Relaxed structures from a DFT study of pyrrole adsorbed on Si(100)-(2×1), with one H on each dimer atom

They can include metastable forms and reference structures, such as a clean host or a free molecule. Learned potentials proposed many of the starting structures, and made any amorphous part.

A slab (C4H29NSi56), relaxed in r2SCAN+rVV10 with the first 32 atoms held:
90
Lattice="10.8715 0 0 0 10.8715 0 0 0 31" pbc="T T F"
H 0.806 0.806 5.006
H 6.239 0.804 5
H 1.912 1.912 5.006
H 7.35 1.914 5
H 3.524 3.524 5.006
H 8.957 3.522 5
H 4.63 4.63 5.006
H 10.068 4.632 5
H 0.804 6.239 5
H 6.242 6.242 5.006
H 7.348 7.348 5.006
H 1.914 7.35 5
H 3.522 8.957 5
H 8.959 8.959 5.006
H 4.632 10.068 5
H 10.066 10.066 5.006
Si 0 0 5.928
Si 5.436 0 5.928
Si 2.718 2.718 5.928
Si 8.154 2.718 5.928
Si 0 5.436 5.928
Si 5.436 5.436 5.928
Si 2.718 8.154 5.928
Si 8.154 8.154 5.928
Si 4.077 1.359 7.287
Si 9.513 1.359 7.287
Si 1.359 4.077 7.287
Si 6.795 4.077 7.287
Si 4.077 6.795 7.287
Si 9.513 6.795 7.287
Si 1.359 9.513 7.287
Si 6.795 9.513 7.287
Si 8.132 0.023 8.644
Si 5.462 2.694 8.643
Si 10.849 2.74 8.644
Si 8.178 5.41 8.643
Si 2.695 5.46 8.643
Si 0.025 8.131 8.645
Si 5.413 8.177 8.643
Si 2.74 10.848 8.644
Si 1.358 1.358 9.919
Si 4.08 4.077 9.914
Si 6.795 6.792 9.915
Si 9.515 9.515 9.92
Si 6.799 1.359 10.085
Si 9.514 4.075 10.085
Si 1.36 6.795 10.085
Si 4.076 9.512 10.084
Si 10.87 0.003 11.242
Si 2.722 2.718 11.227
Si 5.436 5.436 11.232
Si 8.156 8.149 11.227
Si 5.436 0 11.48
Si 8.158 2.716 11.49
Si 0.005 5.432 11.485
Si 2.718 8.154 11.488
Si 9.598 1.291 12.743
Si 4 1.433 12.72
Si 1.438 3.991 12.719
Si 6.718 4.152 12.724
Si 4.153 6.715 12.727
Si 9.438 6.868 12.722
Si 6.869 9.43 12.713
Si 1.287 9.595 12.731
Si 4.927 3.223 13.94
Si 3.222 4.924 13.943
Si 7.648 5.942 13.942
Si 5.944 7.645 13.941
Si 10.366 8.658 13.941
Si 8.658 10.356 13.93
Si 2.217 0.512 13.953
Si 0.517 2.219 13.969
H 2.632 0.112 15.327
H 0.149 2.663 15.341
H 5.308 2.843 15.334
H 2.845 5.299 15.338
H 8.026 5.564 15.338
H 5.572 8.029 15.336
H 10.733 8.276 15.338
H 8.242 10.7 15.326
H 10.513 10.373 16.854
H 8.758 1.276 16.987
C 10.699 0.491 17.237
N 9.696 1.42 17.314
C 0.968 1.07 17.747
H 1.928 0.59 17.838
C 10.175 2.583 17.849
H 9.536 3.439 17.983
C 0.638 2.392 18.132
H 1.299 3.124 18.568

A slab (C4H29NSi56), relaxed in r2SCAN+rVV10 with the first 32 atoms held:
90
Lattice="10.8715 0 0 0 10.8715 0 0 0 31" pbc="T T F"
H 0.806 0.806 5.006
H 6.239 0.804 5
H 1.912 1.912 5.006
H 7.35 1.914 5
H 3.524 3.524 5.006
H 8.957 3.522 5
H 4.63 4.63 5.006
H 10.068 4.632 5
H 0.804 6.239 5
H 6.242 6.242 5.006
H 7.348 7.348 5.006
H 1.914 7.35 5
H 3.522 8.957 5
H 8.959 8.959 5.006
H 4.632 10.068 5
H 10.066 10.066 5.006
Si 0 0 5.928
Si 5.436 0 5.928
Si 2.718 2.718 5.928
Si 8.154 2.718 5.928
Si 0 5.436 5.928
Si 5.436 5.436 5.928
Si 2.718 8.154 5.928
Si 8.154 8.154 5.928
Si 4.077 1.359 7.287
Si 9.513 1.359 7.287
Si 1.359 4.077 7.287
Si 6.795 4.077 7.287
Si 4.077 6.795 7.287
Si 9.513 6.795 7.287
Si 1.359 9.513 7.287
Si 6.795 9.513 7.287
Si 8.131 0.024 8.643
Si 5.459 2.697 8.644
Si 10.848 2.741 8.644
Si 8.176 5.412 8.644
Si 2.696 5.459 8.644
Si 0.026 8.13 8.643
Si 5.413 8.176 8.644
Si 2.742 10.847 8.643
Si 1.359 1.357 9.915
Si 4.078 4.079 9.919
Si 6.793 6.793 9.92
Si 9.516 9.514 9.914
Si 6.795 1.361 10.084
Si 9.511 4.077 10.085
Si 1.361 6.795 10.085
Si 4.077 9.511 10.085
Si 0 0.001 11.233
Si 2.719 2.715 11.227
Si 5.432 5.439 11.242
Si 8.159 8.152 11.226
Si 5.435 0.003 11.481
Si 8.152 2.719 11.489
Si 0.003 5.433 11.483
Si 2.72 8.152 11.49
Si 9.592 1.285 12.727
Si 4.002 1.439 12.723
Si 1.444 4 12.717
Si 6.71 4.15 12.733
Si 4.144 6.712 12.742
Si 9.441 6.871 12.722
Si 6.879 9.441 12.711
Si 1.283 9.591 12.725
Si 2.212 0.511 13.941
Si 0.511 2.216 13.942
Si 7.651 5.943 13.94
Si 5.953 7.651 13.926
Si 10.366 8.661 13.943
Si 8.663 10.364 13.941
Si 4.92 3.225 13.958
Si 3.211 4.926 13.969
H 2.591 0.13 15.336
H 0.136 2.595 15.337
H 5.318 2.816 15.335
H 2.758 5.304 15.334
H 8.032 5.578 15.338
H 5.616 8.071 15.321
H 10.743 8.281 15.338
H 8.277 10.736 15.335
H 5.872 5.486 16.891
H 4.385 7.491 16.947
C 4.859 5.461 17.259
N 4.092 6.594 17.291
C 4.103 4.434 17.776
C 2.858 6.31 17.805
H 4.426 3.412 17.893
H 2.107 7.075 17.905
C 2.837 4.969 18.12
H 2.004 4.438 18.55

A slab (C4H29NSi56), relaxed in r2SCAN+rVV10 with the first 32 atoms held:
90
Lattice="10.8715 0 0 0 10.8715 0 0 0 31" pbc="T T F"
H 0.806 0.806 5.006
H 6.239 0.804 5
H 1.912 1.912 5.006
H 7.35 1.914 5
H 3.524 3.524 5.006
H 8.957 3.522 5
H 4.63 4.63 5.006
H 10.068 4.632 5
H 0.804 6.239 5
H 6.242 6.242 5.006
H 7.348 7.348 5.006
H 1.914 7.35 5
H 3.522 8.957 5
H 8.959 8.959 5.006
H 4.632 10.068 5
H 10.066 10.066 5.006
Si 0 0 5.928
Si 5.436 0 5.928
Si 2.718 2.718 5.928
Si 8.154 2.718 5.928
Si 0 5.436 5.928
Si 5.436 5.436 5.928
Si 2.718 8.154 5.928
Si 8.154 8.154 5.928
Si 4.077 1.359 7.287
Si 9.513 1.359 7.287
Si 1.359 4.077 7.287
Si 6.795 4.077 7.287
Si 4.077 6.795 7.287
Si 9.513 6.795 7.287
Si 1.359 9.513 7.287
Si 6.795 9.513 7.287
Si 8.13 0.024 8.644
Si 5.458 2.696 8.644
Si 10.848 2.741 8.643
Si 8.177 5.413 8.643
Si 2.695 5.459 8.645
Si 0.024 8.13 8.644
Si 5.412 8.177 8.643
Si 2.741 10.847 8.642
Si 1.36 1.358 9.915
Si 4.077 4.078 9.92
Si 6.793 6.793 9.917
Si 9.513 9.513 9.918
Si 6.794 1.36 10.084
Si 9.514 4.079 10.082
Si 1.36 6.795 10.087
Si 4.074 9.509 10.084
Si 0 0.002 11.233
Si 2.717 2.715 11.23
Si 5.433 5.44 11.238
Si 8.152 8.154 11.23
Si 8.154 2.723 11.481
Si 0.003 5.434 11.487
Si 2.719 8.15 11.492
Si 5.431 10.87 11.479
Si 9.59 1.29 12.721
Si 4.001 1.434 12.722
Si 1.442 4 12.724
Si 6.718 4.153 12.725
Si 4.149 6.713 12.74
Si 9.432 6.869 12.724
Si 6.863 9.434 12.718
Si 1.285 9.592 12.728
Si 2.21 0.512 13.946
Si 0.507 2.215 13.944
Si 4.931 3.22 13.94
Si 7.641 5.946 13.946
Si 5.939 7.651 13.95
Si 10.344 8.68 13.923
Si 8.644 10.379 13.93
Si 3.229 4.917 13.954
H 2.588 0.134 15.342
H 0.127 2.592 15.338
H 5.312 2.836 15.332
H 8.029 5.57 15.34
H 5.574 8.042 15.343
H 10.687 8.341 15.338
H 8.276 10.745 15.33
H 2.861 5.243 15.355
H 2.173 8.383 16.296
H 0.355 6.681 16.498
C 2.286 7.457 16.836
N 1.256 6.56 16.927
C 3.351 6.938 17.538
C 1.642 5.476 17.665
H 4.311 7.411 17.663
H 0.966 4.658 17.847
C 2.944 5.685 18.061
H 3.534 5.011 18.661

A slab (C4H29NSi56), relaxed in r2SCAN+rVV10 with the first 32 atoms held:
90
Lattice="10.8715 0 0 0 10.8715 0 0 0 31" pbc="T T F"
H 0.806 0.806 5.006
H 6.239 0.804 5
H 1.912 1.912 5.006
H 7.35 1.914 5
H 3.524 3.524 5.006
H 8.957 3.522 5
H 4.63 4.63 5.006
H 10.068 4.632 5
H 0.804 6.239 5
H 6.242 6.242 5.006
H 7.348 7.348 5.006
H 1.914 7.35 5
H 3.522 8.957 5
H 8.959 8.959 5.006
H 4.632 10.068 5
H 10.066 10.066 5.006
Si 0 0 5.928
Si 5.436 0 5.928
Si 2.718 2.718 5.928
Si 8.154 2.718 5.928
Si 0 5.436 5.928
Si 5.436 5.436 5.928
Si 2.718 8.154 5.928
Si 8.154 8.154 5.928
Si 4.077 1.359 7.287
Si 9.513 1.359 7.287
Si 1.359 4.077 7.287
Si 6.795 4.077 7.287
Si 4.077 6.795 7.287
Si 9.513 6.795 7.287
Si 1.359 9.513 7.287
Si 6.795 9.513 7.287
Si 8.13 0.024 8.644
Si 5.458 2.695 8.643
Si 10.849 2.742 8.645
Si 8.179 5.412 8.643
Si 2.694 5.459 8.643
Si 0.023 8.13 8.643
Si 5.413 8.178 8.643
Si 2.74 10.851 8.644
Si 1.359 1.362 9.922
Si 4.074 4.076 9.917
Si 6.799 6.797 9.915
Si 9.513 9.512 9.916
Si 6.796 1.362 10.084
Si 9.514 4.078 10.087
Si 1.355 6.792 10.084
Si 4.077 9.516 10.082
Si 10.87 -0.001 11.232
Si 2.714 2.724 11.241
Si 5.44 5.434 11.224
Si 8.155 8.156 11.234
Si 5.436 0.005 11.482
Si 8.157 2.717 11.487
Si 10.87 5.435 11.493
Si 2.713 8.156 11.476
Si 9.596 1.283 12.726
Si 3.999 1.435 12.726
Si 1.426 3.997 12.744
Si 6.72 4.155 12.724
Si 4.156 6.724 12.704
Si 9.433 6.873 12.732
Si 6.873 9.444 12.723
Si 1.283 9.589 12.723
Si 2.211 0.505 13.943
Si 4.932 3.225 13.942
Si 3.237 4.935 13.923
Si 7.63 5.955 13.94
Si 5.933 7.657 13.931
Si 10.363 8.666 13.944
Si 8.661 10.371 13.947
Si 0.505 2.202 13.963
H 2.594 0.12 15.334
H 5.302 2.86 15.342
H 2.905 5.357 15.319
H 7.973 5.595 15.344
H 5.547 8.028 15.325
H 10.743 8.289 15.34
H 8.283 10.746 15.341
H 0.119 2.532 15.36
H 10.295 5.759 16.167
C 10.434 4.864 16.752
H 1.664 4.945 16.908
H 8.464 3.978 17.113
C 9.533 3.948 17.248
N 0.811 4.474 17.152
C 0.729 3.322 17.884
C 10.272 2.973 17.964
H 1.613 2.854 18.284
H 9.878 2.112 18.479

A slab (C4H29NSi56), relaxed in r2SCAN+rVV10 with the first 32 atoms held:
90
Lattice="10.8715 0 0 0 10.8715 0 0 0 31" pbc="T T F"
H 0.806 0.806 5.006
H 6.239 0.804 5
H 1.912 1.912 5.006
H 7.35 1.914 5
H 3.524 3.524 5.006
H 8.957 3.522 5
H 4.63 4.63 5.006
H 10.068 4.632 5
H 0.804 6.239 5
H 6.242 6.242 5.006
H 7.348 7.348 5.006
H 1.914 7.35 5
H 3.522 8.957 5
H 8.959 8.959 5.006
H 4.632 10.068 5
H 10.066 10.066 5.006
Si 0 0 5.928
Si 5.436 0 5.928
Si 2.718 2.718 5.928
Si 8.154 2.718 5.928
Si 0 5.436 5.928
Si 5.436 5.436 5.928
Si 2.718 8.154 5.928
Si 8.154 8.154 5.928
Si 4.077 1.359 7.287
Si 9.513 1.359 7.287
Si 1.359 4.077 7.287
Si 6.795 4.077 7.287
Si 4.077 6.795 7.287
Si 9.513 6.795 7.287
Si 1.359 9.513 7.287
Si 6.795 9.513 7.287
Si 8.13 0.026 8.645
Si 5.461 2.694 8.641
Si 10.857 2.72 8.642
Si 8.17 5.427 8.642
Si 2.695 5.463 8.642
Si 0.025 8.133 8.645
Si 5.419 8.175 8.646
Si 2.729 10.852 8.647
Si 4.079 4.078 9.91
Si 6.809 6.816 9.945
Si 9.516 9.52 9.921
Si 1.341 1.334 9.956
Si 9.512 4.071 10.04
Si 6.791 1.357 10.085
Si 1.364 6.803 10.085
Si 4.071 9.512 10.066
Si 2.722 2.715 11.225
Si 5.434 5.442 11.23
Si 8.181 8.185 11.27
Si 10.844 10.841 11.3
Si 10.869 5.407 11.434
Si 8.162 2.738 11.454
Si 2.723 8.173 11.488
Si 5.416 10.864 11.471
Si 9.573 1.325 12.733
Si 3.992 1.431 12.724
Si 1.436 4.003 12.697
Si 6.714 4.147 12.709
Si 4.152 6.723 12.724
Si 9.458 6.827 12.686
Si 6.848 9.447 12.736
Si 1.289 9.576 12.782
Si 0.508 2.242 13.95
Si 4.923 3.226 13.93
Si 3.22 4.928 13.926
Si 7.656 5.927 13.92
Si 5.949 7.632 13.947
Si 2.204 0.532 13.97
Si 10.825 8.128 14.077
Si 8.168 10.867 14.063
H 7.205 0.959 14.69
H 0.911 7.146 14.677
H 0.169 2.741 15.315
H 5.296 2.864 15.33
H 2.844 5.288 15.326
H 8.035 5.548 15.317
H 2.613 0.189 15.364
H 5.585 7.993 15.351
C 9.822 8.761 15.596
C 9.069 10.112 15.577
H 9.118 7.947 15.797
N 10.106 0.178 16.064
H 9.755 1.055 16.425
H 8.286 10.022 16.353
C 10.799 8.992 16.724
C 0.056 10.309 16.922
H 0.538 8.222 17.169
H 0.743 10.827 17.576
